Relaxed structures from a DFT study of these cases:
- W on Ga's site near the interface of amorphous Al2O3 on amorphous InGa3Zn2O8
- W on Ga's site with added H near the interface of amorphous Al2O3 on amorphous InGa3Zn2O8

They can include metastable forms and reference structures, such as a clean host or a free molecule. Learned potentials proposed many of the starting structures, and made any amorphous part.

A periodic cell (Al52Ga29HIn10O158WZn20, charge +3, net moment 1 μB), relaxed in r2SCAN:
271
Lattice="11 0 0 0 11 0 0 0 25.3497" pbc="T T T"
O 7.911 9.406 0.216
Ga 8.333 3.943 0.292
O 0.331 9.958 0.327
In 2.55 3.94 0.454
O 5.575 7.21 0.6
Zn 7.668 0.372 0.651
Zn 3.655 0.681 0.719
Ga 5.557 5.27 0.944
Ga 9.632 9.126 0.927
Ga 3.482 7.386 1.033
O 8.97 5.513 1.075
O 5.879 3.229 1.204
O 3.706 5.501 1.197
In 0.016 6.233 1.239
O 1.564 7.777 1.219
O 9.036 2.82 1.583
O 3.037 2.311 1.659
Zn 10.968 2.914 1.759
O 3.326 10.134 1.781
O 0.451 1.036 1.853
O 6.3 0.324 2.047
Zn 1.477 9.725 1.97
O 9.054 10.594 2.111
O 0.821 4.531 2.312
O 9.88 7.802 2.296
Ga 6.034 2.038 2.573
Zn 8.311 6.391 2.727
O 6.01 5.53 2.782
O 3.997 7.867 2.817
O 7.252 8.005 3.041
Ga 10.331 0.385 3.204
Zn 8.7 3.541 3.303
Ga 2.764 1.933 3.411
Ga 5.651 7.269 3.406
In 7.318 10.028 3.36
Ga 3.874 9.899 3.51
Zn 4.734 4.458 3.735
O 0.399 9.827 3.667
O 4.618 2.426 3.799
O 7.264 2.328 3.918
O 1.019 6.781 3.898
Ga 10.717 8.072 3.923
Ga 1.319 4.875 4.058
O 2.772 0.306 4.192
O 8.7 5.176 4.213
O 9.966 1.863 4.296
Zn 2.842 7.214 4.363
O 5.482 9.962 4.413
O 1.78 2.999 4.489
O 3.182 5.265 4.638
O 8.634 10.641 4.903
O 3.131 8.936 5.16
Ga 8.264 1.461 5.252
O 5.282 7.304 5.25
Zn 1.629 10.179 5.266
Ga 5.405 2.337 5.518
O 5.804 4.152 5.489
O 9.889 7.875 5.506
Zn 10.617 2.989 5.809
O 0.534 4.717 5.785
Ga 4.898 9.021 5.972
In 7.708 4.934 6.054
O 6.617 1.154 6.205
Zn 4.683 5.74 6.175
O 8.692 2.875 6.486
In 2.411 3.71 6.456
Zn 10.671 6.309 6.499
In 8.975 9.363 6.562
O 3.962 2.243 6.697
O 0.561 10.05 6.84
O 6.904 8.986 7.052
O 0.901 2.422 7.31
O 9.037 5.793 7.319
O 4.711 10.316 7.338
O 6.155 5.779 7.497
O 1.135 7.104 7.517
Ga 6.532 10.803 7.518
O 3.563 5.016 7.637
Zn 1.343 0.554 7.675
O 8.466 0.148 7.902
Ga 0.583 8.68 8.145
O 4.078 8.01 8.335
Ga 4.289 1.574 8.377
In 7.923 2.287 8.45
Zn 2.717 6.581 8.467
O 9.725 8.886 8.542
In 6.169 7.568 8.55
Ga 5.227 4.59 8.736
O 2.949 0.366 8.865
O 6.03 1.079 8.862
Ga 0.259 2.664 9.065
Zn 8.823 5.2 9.091
Ga 3.966 9.691 9.11
O 6.991 3.997 9.235
O 0.059 0.792 9.304
O 9.604 3.325 9.41
O 4.308 3.07 9.481
Ga 9.478 10.756 9.505
O 1.573 3.699 9.847
O 1.262 9.188 9.757
O 7.65 6.979 9.869
O 5.88 9.584 9.924
O 5.067 5.937 10.044
Ga 9.234 7.865 10.125
O 10.168 6.307 10.169
O 8.295 1.034 10.387
O 2.285 6.53 10.442
Zn 1.644 0.073 10.454
Zn 6.452 0.434 10.729
H 5.805 9.058 10.737
Ga 3.082 3.122 10.849
Zn 6.851 5.436 10.936
In 0.604 5.17 11.013
O 9.449 9.512 10.973
O 3.416 9.588 10.997
Ga 2.066 8.282 11.22
O 2.735 1.479 11.527
In 9.07 2.557 11.534
Ga 3.885 6.094 11.486
O 8.092 4.359 11.948
O 0.32 0.311 12.029
O 10.864 3.343 11.986
O 3.555 4.376 12.118
O 5.644 0.726 12.443
O 7.581 8.283 12.355
O 5.721 6.129 12.528
O 0.674 8.347 12.548
Ga 10.475 9.78 12.488
Zn 4.166 10.438 12.634
O 2.944 7.259 12.76
Ga 1.675 1.12 12.983
O 0.717 5.427 13.103
O 4.983 8.65 13.305
O 8.28 1.575 13.463
W 6.501 7.624 13.513
Ga 6.417 1.808 13.697
Al 0.109 3.865 13.67
Al 7.939 4.493 13.674
Zn 4.707 4.638 13.737
Al 1.029 7.004 13.734
O 2.584 10.738 13.787
O 6.387 3.646 13.972
O 1.135 2.44 14.078
O 9.878 10.168 14.247
O 7.85 6.166 14.293
O 9.475 3.957 14.441
Al 3.675 7.674 14.382
Ga 9.257 0.848 14.841
O 10.58 7.367 14.769
O 4.939 6.491 14.9
O 2.223 6.667 15.053
O 6.957 8.449 15.054
O 3.543 3.949 15.293
O 5.523 1.586 15.386
Al 9.08 6.696 15.507
O 3.534 9.012 15.525
Al 10.361 8.993 15.511
Al 2.422 10.406 15.541
O 0.691 4.174 15.728
Al 2.249 5.079 15.791
Al 1.169 2.347 15.871
O 10.382 1.88 16.013
O 2.362 1.101 16.097
O 0.81 9.745 16.132
O 8.015 0.376 16.168
Al 4.739 3.04 16.249
Al 9.818 3.713 16.288
O 9 8.285 16.397
Al 6.24 0.401 16.466
Al 5.311 6.202 16.577
O 9.076 5.354 16.658
O 8.132 3.081 16.835
O 5.723 4.474 16.809
Al 7.266 8.578 16.81
O 5.792 9.775 16.804
O 6.911 6.691 17.172
Al 4.224 9.111 17.248
Al 7.456 4.677 17.274
O 4.267 7.336 17.436
O 2.529 5.248 17.535
Al 8.198 1.516 17.593
O 2.956 10.276 17.553
O 4.261 2.206 17.713
O 1.517 2.662 17.776
Al 1.159 9.686 17.934
Al 2.721 1.151 17.959
O 6.551 1.087 18.079
O 10.33 3.591 18.199
O 1.544 7.989 18.234
Al 2.802 6.822 18.292
Al 1.234 4.361 18.476
O 1.03 0.359 18.615
O 9.457 0.972 18.645
Al 10.992 1.926 18.636
O 0.242 5.815 18.637
O 7.231 8.708 18.591
O 10.47 9.243 18.559
O 7.694 4.891 19.017
Al 7.43 6.936 19.004
Al 9.597 5.133 19.086
Al 10.866 7.537 19.093
Al 5.192 1.7 19.221
O 9.151 6.913 19.228
O 4.713 9.268 19.462
Al 9.562 10.39 19.525
O 3.469 0.997 19.659
Al 6.463 9.833 19.773
O 3.471 6.741 19.893
O 6.039 6.462 20.026
O 6.135 2.914 20.191
O 1.975 4.298 20.157
O 0.567 2.01 20.31
O 8.069 10.354 20.375
Al 1.094 0.253 20.541
O 5.757 0.428 20.452
Al 6.24 4.708 20.548
Al 4.906 7.772 20.611
O 2.165 9.798 20.554
Al 3.862 10.498 20.629
O 9.966 4.728 20.753
O 0.347 7.488 20.797
O 10.536 10.509 20.937
Al 3.028 5.489 21.003
O 6.383 8.766 21.298
Al 1.435 3.059 21.351
O 4.499 4.595 21.391
Al 6.736 1.712 21.555
Al 1.829 8.232 21.612
Al 0.206 5.844 21.691
O 3.706 8.339 21.868
O 8.399 2.415 21.971
O 7.312 4.958 22.008
Al 7.741 9.69 22
O 1.95 6.307 22.113
Al 8.97 4.271 22.152
O 1.171 0.529 22.318
O 2.84 2.506 22.303
O 4.031 10.985 22.436
O 0.58 4.047 22.482
Al 4.29 3.422 22.698
Al 10.757 10.318 22.705
O 7.058 0.175 22.755
O 9.213 9.129 22.793
O 5.759 2.485 22.85
O 9.863 6.013 22.869
Al 2.646 0.882 23.096
O 0.956 8.953 23.087
O 5.127 6.494 23.177
Al 6.67 5.835 23.423
Al 4.302 7.968 23.483
Al 5.449 10.873 23.526
Al 8.836 1.818 23.595
Al 9.354 7.518 23.59
O 9.375 3.637 23.947
O 10.112 0.618 23.965
O 7.656 7.196 23.996
O 5.531 9.181 24.049
Al 0.141 4.011 24.145
O 4.173 3.584 24.448
O 2.216 0.577 24.738
O 3.005 8.07 24.654
Al 5.794 2.629 24.77
O 6.721 4.655 24.798
Al 1.187 8.466 24.824
O 5.154 0.927 24.886
O 7.605 1.983 24.863
O 1.013 5.236 25.013
O 10.402 7.762 24.993
Al 6.68 8.262 25.065
O 0.638 2.653 25.152
Al 0.539 0.809 25.33

A periodic cell (Al52Ga29HIn10O158WZn20, charge +4), relaxed in r2SCAN:
271
Lattice="11 0 0 0 11 0 0 0 25.3497" pbc="T T T"
O 7.917 9.415 0.229
Ga 8.324 3.923 0.252
O 0.342 9.954 0.329
In 2.557 3.909 0.406
O 5.553 7.155 0.467
Zn 7.651 0.386 0.63
Zn 3.676 0.686 0.698
Ga 5.559 5.246 0.928
Ga 9.641 9.132 0.925
O 8.934 5.511 1.04
Ga 3.46 7.333 1.02
O 5.908 3.248 1.194
O 3.701 5.46 1.192
In 10.986 6.224 1.202
O 1.556 7.759 1.223
O 9.025 2.833 1.593
O 3.059 2.317 1.658
Zn 10.96 2.933 1.725
O 0.456 1.058 1.842
O 3.317 10.165 1.789
Zn 1.482 9.711 1.966
O 6.326 0.373 2.054
O 9.076 10.6 2.119
O 0.757 4.564 2.328
O 9.881 7.802 2.3
Ga 6.033 2.076 2.588
Zn 8.303 6.385 2.697
O 6.001 5.536 2.771
O 4.003 7.85 2.766
O 7.243 8.014 2.966
Ga 10.351 0.411 3.197
Zn 8.689 3.537 3.311
In 7.345 10.036 3.321
Ga 2.763 1.967 3.413
Ga 5.652 7.282 3.371
Ga 3.872 9.948 3.505
O 0.412 9.85 3.677
O 4.617 2.479 3.821
Zn 4.733 4.5 3.772
Ga 10.706 8.105 3.925
O 7.229 2.362 3.978
O 1.012 6.817 3.96
Ga 1.284 4.912 4.054
O 2.781 0.35 4.218
O 8.683 5.186 4.206
O 9.932 1.851 4.323
Zn 2.858 7.234 4.322
O 5.508 9.988 4.346
O 1.752 3.034 4.477
O 3.167 5.282 4.674
O 8.596 10.637 4.927
O 3.177 8.949 5.106
O 5.306 7.318 5.21
Ga 8.218 1.446 5.299
Zn 1.665 10.161 5.274
Ga 5.424 2.354 5.538
O 9.882 7.939 5.519
O 5.788 4.199 5.568
Zn 10.608 3.006 5.78
O 0.505 4.747 5.791
Ga 4.992 9.069 5.909
In 7.684 4.973 6.041
Zn 4.68 5.83 6.221
O 6.589 1.159 6.284
In 2.409 3.792 6.424
O 8.683 2.889 6.511
Zn 10.653 6.359 6.476
In 8.855 9.352 6.578
O 3.939 2.331 6.691
O 0.657 10.066 6.887
O 6.806 8.986 6.997
O 4.603 10.331 7.247
O 0.908 2.477 7.302
O 8.995 5.86 7.285
Zn 1.382 0.621 7.636
O 6.099 5.92 7.587
O 1.056 7.127 7.594
O 3.527 5.096 7.663
Ga 6.412 10.76 7.722
O 8.386 0.139 7.945
Ga 0.546 8.727 8.198
Ga 4.254 1.703 8.38
In 7.858 2.302 8.436
Zn 2.646 6.632 8.505
O 9.681 8.919 8.546
O 3.992 8.026 8.567
In 6.101 7.714 8.694
Ga 5.211 4.685 8.755
O 2.941 0.469 8.871
O 5.979 1.266 8.857
Ga 0.215 2.692 9.027
Zn 8.8 5.234 9.033
Ga 4.015 9.794 9.099
O 6.995 4.069 9.23
O 0.02 0.825 9.261
O 9.572 3.359 9.413
O 4.251 3.191 9.497
O 5.918 9.789 9.549
Ga 9.428 10.801 9.512
O 1.498 3.744 9.856
O 1.106 9.184 9.887
O 7.593 7.061 9.96
O 10.101 6.328 10.141
Ga 9.197 7.909 10.15
O 5.109 5.888 10.207
Zn 1.576 0.08 10.4
O 8.248 1.09 10.391
O 2.201 6.569 10.538
Zn 6.442 0.298 10.7
Ga 3.012 3.187 10.83
Zn 6.918 5.415 10.908
In 0.513 5.2 11.018
O 9.33 9.568 10.987
O 3.346 9.758 10.966
Ga 2.09 8.366 11.293
O 2.655 1.543 11.523
In 9.052 2.599 11.525
Ga 3.824 6.144 11.465
O 0.154 0.375 11.958
O 10.845 3.365 12.037
O 8.115 4.442 12.036
O 3.447 4.442 12.151
O 5.565 0.939 12.309
Zn 3.929 10.956 12.39
Ga 10.398 9.804 12.486
O 5.887 6.56 12.598
O 3.346 7.504 12.643
O 8.648 7.63 12.653
O 0.676 8.402 12.662
H 9.09 6.776 12.766
Ga 1.454 1.227 12.909
O 0.389 5.572 13.083
O 6.588 9.274 13.081
O 8.261 1.669 13.457
W 6.903 7.643 13.53
Ga 6.399 1.816 13.659
Al 0.065 3.938 13.741
O 2.417 10.835 13.652
Zn 4.43 4.3 13.801
Al 7.906 4.416 13.772
O 6.269 3.672 13.869
Al 0.627 7.077 13.869
O 1.18 2.564 14.041
O 9.826 10.25 14.233
Al 3.444 7.456 14.388
O 9.447 3.903 14.522
O 7.895 6.053 14.505
Ga 9.309 0.987 14.841
O 4.215 5.93 14.979
O 1.94 6.717 14.952
O 10.393 7.428 15.026
O 6.074 7.667 15.233
O 3.491 9.009 15.197
O 5.559 1.58 15.359
O 3.299 3.584 15.422
Al 2.304 10.411 15.375
Al 10.153 9.121 15.584
O 0.742 4.274 15.702
Al 1.448 2.499 15.825
Al 2.385 5.165 15.766
Al 8.973 6.671 15.78
O 10.511 1.915 15.989
O 8.083 0.426 16.133
O 2.386 1.034 16.065
O 8.56 8.428 16.12
O 0.751 9.714 16.062
Al 4.726 2.958 16.305
Al 5.386 6.205 16.309
Al 6.319 0.413 16.43
Al 9.894 3.676 16.351
O 5.784 9.784 16.594
O 5.731 4.431 16.681
O 9.133 5.296 16.833
Al 6.965 8.433 16.845
Al 4.196 9.082 16.841
O 8.164 3.047 16.869
O 6.953 6.54 17.222
Al 7.426 4.606 17.336
O 4.343 7.378 17.266
O 2.983 10.151 17.421
O 2.616 5.313 17.519
Al 8.239 1.483 17.625
O 4.316 2.087 17.744
O 1.626 2.661 17.743
Al 2.78 1.037 17.934
Al 1.199 9.618 17.853
O 6.597 1.009 18.068
O 10.402 3.534 18.195
O 1.604 7.942 18.218
Al 2.967 6.874 18.311
Al 1.327 4.366 18.44
O 10.467 9.172 18.41
O 1.098 0.294 18.548
O 9.535 0.913 18.608
Al 0.083 1.879 18.553
O 0.277 5.772 18.614
O 7.097 8.624 18.578
Al 9.626 5.094 19.026
Al 7.437 6.884 19.038
O 7.699 4.816 19.07
O 9.171 6.893 19.132
Al 10.918 7.481 19.056
Al 5.233 1.577 19.26
Al 9.611 10.32 19.465
O 3.538 0.803 19.647
O 4.766 9.186 19.669
O 3.568 6.725 19.926
Al 6.465 9.758 19.854
O 2.023 4.273 20.131
O 6.099 6.423 20.092
O 0.643 1.958 20.244
O 6.128 2.885 20.171
O 8.139 10.197 20.324
Al 1.124 0.209 20.497
O 5.936 0.426 20.485
Al 6.28 4.664 20.542
O 2.096 9.701 20.509
O 9.971 4.734 20.723
Al 3.793 10.284 20.702
O 0.329 7.461 20.774
Al 5.012 7.685 20.847
O 10.566 10.466 20.888
Al 3.065 5.458 20.989
Al 1.454 3.032 21.307
O 4.525 4.559 21.408
O 6.476 8.737 21.42
Al 6.786 1.714 21.52
Al 1.811 8.186 21.608
Al 0.211 5.817 21.655
O 8.438 2.407 21.933
O 3.663 8.438 21.91
O 7.332 4.92 22.015
Al 7.836 9.689 22.006
Al 8.992 4.251 22.132
O 1.963 6.288 22.073
O 1.208 0.47 22.279
O 2.846 2.468 22.271
O 0.59 4.012 22.444
O 4.074 10.983 22.433
Al 4.309 3.351 22.661
Al 10.796 10.29 22.674
O 7.188 0.184 22.797
O 5.783 2.425 22.836
O 9.284 9.114 22.809
O 9.898 5.988 22.87
O 5.203 6.675 22.863
Al 2.667 0.854 23.074
O 0.967 8.917 23.089
Al 6.659 5.869 23.361
Al 4.311 8.041 23.501
Al 5.516 10.913 23.505
Al 8.825 1.765 23.556
Al 9.378 7.494 23.582
O 10.145 0.61 23.938
O 9.384 3.616 23.929
O 7.67 7.197 23.981
Al 0.144 4.003 24.11
O 5.538 9.229 24.09
O 4.184 3.568 24.408
O 2.229 0.578 24.722
O 6.68 4.663 24.737
O 3.006 8.028 24.658
Al 5.814 2.644 24.75
Al 1.188 8.45 24.824
O 5.196 0.935 24.893
O 7.628 2.011 24.857
O 1.017 5.222 24.996
O 10.403 7.752 25.002
Al 6.699 8.268 25.05
O 0.657 2.656 25.139
Al 0.549 0.807 25.311

A periodic cell (Al52Ga29HIn10O158WZn20, charge +4), relaxed in r2SCAN:
271
Lattice="11 0 0 0 11 0 0 0 25.3497" pbc="T T T"
O 7.921 9.398 0.235
Ga 8.36 3.91 0.291
O 0.351 9.958 0.329
In 2.57 3.927 0.437
Zn 7.657 0.365 0.628
Zn 3.678 0.685 0.706
O 5.635 7.189 0.669
Ga 9.652 9.125 0.922
Ga 5.576 5.241 0.958
Ga 3.481 7.357 1.039
O 8.992 5.487 1.079
O 5.881 3.209 1.214
O 3.723 5.482 1.202
In 0.022 6.228 1.206
O 1.569 7.767 1.233
O 9.042 2.799 1.609
O 3.057 2.31 1.662
Zn 10.976 2.928 1.735
O 0.47 1.05 1.85
O 3.336 10.14 1.77
O 6.323 0.342 2.047
Zn 1.493 9.723 1.966
O 9.078 10.589 2.116
O 0.815 4.548 2.306
O 9.895 7.798 2.292
Ga 6.021 2.039 2.596
Zn 8.342 6.371 2.721
O 6.015 5.489 2.809
O 4.002 7.852 2.799
O 7.289 7.976 3.08
Ga 10.352 0.399 3.189
Zn 8.685 3.5 3.324
Ga 5.665 7.252 3.348
In 7.344 10.011 3.314
Ga 2.758 1.946 3.41
Ga 3.885 9.907 3.489
O 0.415 9.843 3.667
O 4.61 2.45 3.832
Zn 4.732 4.468 3.787
O 1.02 6.797 3.946
Ga 10.724 8.096 3.914
O 7.22 2.33 3.984
Ga 1.292 4.892 4.047
O 2.793 0.32 4.187
O 8.705 5.148 4.217
O 9.925 1.828 4.32
Zn 2.865 7.21 4.351
O 5.51 9.98 4.353
O 1.739 3.001 4.475
O 3.16 5.248 4.68
O 8.582 10.617 4.925
O 3.171 8.934 5.115
O 5.281 7.291 5.197
Zn 1.677 10.162 5.25
Ga 8.216 1.42 5.3
Ga 5.417 2.325 5.542
O 9.882 7.916 5.495
O 5.783 4.166 5.586
Zn 10.611 2.982 5.764
O 0.501 4.723 5.775
Ga 4.98 9.043 5.902
In 7.675 4.954 6.032
Zn 4.683 5.811 6.224
O 6.59 1.149 6.307
In 2.406 3.773 6.413
Zn 10.638 6.329 6.442
O 8.687 2.866 6.502
In 8.81 9.301 6.54
O 3.926 2.301 6.687
O 0.668 10.074 6.849
O 6.774 8.954 6.997
O 4.584 10.32 7.238
O 0.903 2.459 7.289
O 8.984 5.852 7.271
O 1.078 7.112 7.5
Zn 1.395 0.611 7.615
O 6.102 5.902 7.585
O 3.53 5.062 7.661
Ga 6.391 10.73 7.714
O 8.363 0.099 7.94
Ga 0.568 8.708 8.111
Ga 4.238 1.691 8.379
In 7.85 2.264 8.406
Zn 2.627 6.603 8.465
O 9.7 8.891 8.462
O 3.962 8.01 8.553
In 6.07 7.685 8.714
Ga 5.215 4.662 8.751
O 2.924 0.466 8.875
O 5.963 1.245 8.861
Ga 0.208 2.65 9.012
Zn 8.793 5.167 8.998
Ga 3.983 9.778 9.076
O 0.013 0.785 9.241
O 6.993 4.034 9.214
O 9.563 3.307 9.392
O 4.254 3.168 9.509
O 5.879 9.765 9.546
Ga 9.428 10.759 9.485
O 1.489 3.693 9.85
O 1.081 9.124 9.823
O 7.619 7.071 9.933
Ga 9.252 7.861 10.015
O 10.12 6.269 10.057
O 5.108 5.905 10.166
Zn 1.545 0.019 10.388
O 8.242 1.037 10.38
O 2.152 6.523 10.482
Zn 6.424 0.303 10.636
Ga 2.999 3.158 10.832
Zn 6.966 5.434 10.888
O 9.342 9.489 10.926
O 3.275 9.756 10.933
In 0.481 5.143 11.003
Ga 2.048 8.323 11.241
Ga 3.776 6.113 11.378
In 9.032 2.55 11.506
O 2.666 1.525 11.565
O 0.158 0.271 11.931
O 10.845 3.278 12.01
O 8.17 4.401 11.979
O 3.455 4.435 12.112
O 5.665 0.697 12.418
Zn 3.864 10.918 12.375
O 6.186 6.452 12.485
Ga 10.332 9.722 12.484
O 3.338 7.486 12.553
O 0.651 8.333 12.631
Ga 1.408 1.179 12.901
H 6.054 10.138 12.887
O 5.862 9.17 12.998
O 0.436 5.477 13.072
O 8.451 8.215 13.053
O 8.251 1.587 13.434
W 6.868 7.697 13.533
Ga 6.409 1.845 13.665
Al 0.004 3.871 13.702
Zn 4.496 4.452 13.748
Al 7.903 4.498 13.703
O 2.399 10.822 13.671
O 6.293 3.684 13.782
Al 0.64 6.999 13.828
O 1.063 2.474 14.074
Al 3.475 7.476 14.302
O 9.885 10.269 14.254
O 9.394 3.894 14.501
O 7.844 6.092 14.505
O 4.572 6.166 14.725
Ga 9.261 0.948 14.847
O 2.028 6.612 14.872
O 10.441 7.393 15.008
O 3.496 9 15.181
O 5.543 1.653 15.349
O 3.377 3.772 15.316
O 6.283 7.887 15.324
Al 2.324 10.415 15.395
Al 10.22 9.094 15.56
O 0.653 4.208 15.71
Al 2.229 5.08 15.766
Al 8.968 6.709 15.755
Al 1.227 2.388 15.859
O 10.412 1.895 16.039
O 8.02 0.452 16.147
O 2.353 1.07 16.051
O 0.776 9.717 16.077
Al 5.476 6.319 16.241
Al 4.718 3.072 16.254
O 8.707 8.452 16.254
Al 9.823 3.7 16.351
Al 6.255 0.505 16.474
O 5.741 4.524 16.639
O 5.775 9.866 16.681
O 9.12 5.329 16.816
Al 4.209 9.094 16.827
O 8.128 3.086 16.895
Al 7.066 8.558 16.87
O 4.326 7.373 17.207
Al 7.412 4.669 17.342
O 6.979 6.601 17.252
O 2.989 10.187 17.381
O 2.541 5.293 17.483
Al 8.239 1.513 17.632
O 4.316 2.164 17.686
O 1.574 2.66 17.738
Al 2.767 1.099 17.903
Al 1.199 9.642 17.862
O 6.594 1.079 18.108
O 10.376 3.552 18.214
Al 2.935 6.859 18.222
O 1.599 7.96 18.196
Al 1.277 4.366 18.459
O 10.486 9.201 18.466
O 1.107 0.31 18.565
O 9.52 0.924 18.628
Al 0.056 1.89 18.603
O 0.258 5.794 18.629
O 7.132 8.684 18.612
O 7.688 4.857 19.084
Al 9.607 5.122 19.051
Al 7.439 6.924 19.053
Al 10.915 7.509 19.075
Al 5.226 1.676 19.238
O 9.17 6.921 19.184
Al 9.601 10.336 19.5
O 3.522 0.93 19.602
O 4.749 9.271 19.599
O 3.554 6.723 19.829
Al 6.467 9.823 19.846
O 2.027 4.269 20.119
O 6.084 6.467 20.103
O 6.131 2.918 20.199
O 0.64 1.967 20.27
O 8.118 10.289 20.365
Al 1.136 0.214 20.521
O 5.827 0.451 20.488
Al 6.276 4.704 20.573
O 2.197 9.762 20.565
Al 3.876 10.471 20.642
O 9.975 4.739 20.733
Al 4.943 7.774 20.651
O 0.358 7.493 20.782
Al 3.066 5.485 20.947
O 10.586 10.457 20.904
Al 1.476 3.039 21.322
O 4.526 4.61 21.405
O 6.435 8.754 21.377
Al 6.758 1.722 21.562
Al 1.852 8.204 21.616
Al 0.22 5.832 21.658
O 3.717 8.256 21.904
O 8.429 2.403 21.958
O 7.344 4.937 22.037
Al 7.799 9.685 22.02
Al 9.002 4.254 22.143
O 1.965 6.275 22.052
O 1.202 0.506 22.299
O 2.879 2.486 22.278
O 0.592 4.011 22.448
O 4.06 10.957 22.437
Al 4.313 3.425 22.698
Al 10.799 10.298 22.69
O 7.113 0.17 22.782
O 9.267 9.119 22.805
O 5.787 2.49 22.858
O 9.91 5.997 22.872
Al 2.675 0.869 23.085
O 0.99 8.932 23.091
O 5.153 6.453 23.287
Al 6.71 5.81 23.453
Al 4.324 7.933 23.515
Al 5.486 10.842 23.528
Al 8.855 1.797 23.583
Al 9.389 7.5 23.587
O 10.146 0.609 23.95
O 9.4 3.622 23.943
O 7.697 7.177 24.014
Al 0.166 4.006 24.117
O 5.543 9.157 24.082
O 4.187 3.559 24.45
O 2.237 0.581 24.728
O 3.021 8.049 24.676
Al 5.816 2.62 24.77
O 6.747 4.625 24.822
Al 1.208 8.46 24.831
O 5.191 0.908 24.883
O 7.636 1.985 24.866
O 1.04 5.228 24.992
O 10.425 7.757 24.997
O 0.657 2.656 25.147
Al 6.704 8.233 25.079
Al 0.559 0.81 25.317
